Relaxed crystal structures

Hg2C (Pn-3m), relaxed in r2SCAN+rVV10:
{"group": "Pn-3m", "origin": 2, "cell": {"a": 4.898}, "sites": [["Hg", "4b", 0, 0, 0], ["C", "2a", 0.25, 0.25, 0.25]]}
